Relaxed surfaces of ZrB (Pnma)

Miller indices refer to the conventional cell with roughly a = 6.6 Å, b = 3.2 Å, c = 5.0 Å. A slab's termination, or an adsorbate's site, needn't be the most stable one. Unless it was free, the lattice is the bulk crystal's, which may come from another functional.

A (101) slab with CH3 added as an adsorbate (B24CH3Zr24), relaxed in RPBE with the first 22 atoms held:
52
Lattice="6.5372 0 0 0 8.3654 0 0 0 26.0681" pbc="T T F"
Zr 0.817 3.766 6.334
Zr 4.086 3.766 6.334
Zr 2.451 6.414 6.724
Zr 5.72 6.414 6.724
Zr 2.451 1.391 7.667
Zr 5.72 1.391 7.667
B 0.817 7.797 8.066
B 4.086 7.797 8.066
B 2.451 3.911 8.218
B 5.72 3.911 8.218
B 0.817 3.084 8.709
B 4.086 3.084 8.709
B 2.451 7.541 8.943
B 5.72 7.541 8.943
Zr 0.817 5.588 9.244
Zr 4.086 5.588 9.244
Zr 0.817 0.643 10.285
Zr 4.086 0.643 10.285
Zr 2.451 3.31 10.681
Zr 5.72 3.31 10.681
Zr 2.451 6.702 11.717
Zr 5.72 6.702 11.717
B 0.817 4.722 12.05
B 4.086 4.722 12.05
B 2.451 0.861 12.229
B 5.72 0.86 12.248
B 0.812 0.05 12.724
B 4.091 0.05 12.724
B 5.72 4.497 12.935
B 2.451 4.485 12.958
Zr 0.813 2.545 13.347
Zr 4.089 2.545 13.347
Zr 0.813 5.909 14.275
Zr 4.09 5.909 14.275
Zr 2.451 0.158 14.638
Zr 5.72 0.183 14.694
Zr 2.451 3.542 15.961
Zr 5.72 3.551 16.076
B 0.812 1.542 16.311
B 4.091 1.542 16.312
B 2.452 6.066 16.299
B 5.72 6.066 16.393
B 0.817 5.346 16.567
B 4.086 5.346 16.567
B 2.451 1.191 16.798
B 5.72 1.13 16.911
Zr 0.912 7.724 17.438
Zr 3.991 7.724 17.437
C 2.452 7.637 19.387
H 2.446 6.632 19.845
H 1.597 8.193 19.835
H 3.314 8.182 19.834

A (101) slab with CH3 added as an adsorbate (B24CH3Zr24), relaxed in RPBE with the first 22 atoms held:
52
Lattice="6.5372 0 0 0 8.3654 0 0 0 26.0681" pbc="T T F"
Zr 0.817 3.766 6.334
Zr 4.086 3.766 6.334
Zr 2.451 6.414 6.724
Zr 5.72 6.414 6.724
Zr 2.451 1.391 7.667
Zr 5.72 1.391 7.667
B 0.817 7.797 8.066
B 4.086 7.797 8.066
B 2.451 3.911 8.218
B 5.72 3.911 8.218
B 0.817 3.084 8.709
B 4.086 3.084 8.709
B 2.451 7.541 8.943
B 5.72 7.541 8.943
Zr 0.817 5.588 9.244
Zr 4.086 5.588 9.244
Zr 0.817 0.643 10.285
Zr 4.086 0.643 10.285
Zr 2.451 3.31 10.681
Zr 5.72 3.31 10.681
Zr 2.451 6.702 11.717
Zr 5.72 6.702 11.717
B 0.817 4.731 12.084
B 4.086 4.723 12.058
B 2.449 0.874 12.221
B 5.723 0.874 12.221
B 4.086 0.042 12.7
B 0.817 0.063 12.693
B 2.45 4.484 12.959
B 5.722 4.484 12.959
Zr 4.086 2.546 13.346
Zr 0.817 2.547 13.362
Zr 4.086 5.912 14.278
Zr 0.817 5.861 14.388
Zr 2.449 0.164 14.625
Zr 5.723 0.164 14.625
B 4.086 1.611 16.023
Zr 2.494 3.589 15.986
Zr 5.678 3.589 15.986
B 0.817 1.601 16.077
B 2.486 6.159 16.31
B 5.685 6.159 16.31
B 4.086 5.449 16.626
B 2.439 1.246 16.769
B 5.732 1.246 16.769
B 0.817 5.429 16.768
Zr 0.817 7.911 17.29
Zr 4.086 7.891 17.264
H 0.817 3.426 18.092
C 0.817 4.542 18.182
H 1.705 4.755 18.796
H 6.467 4.755 18.796
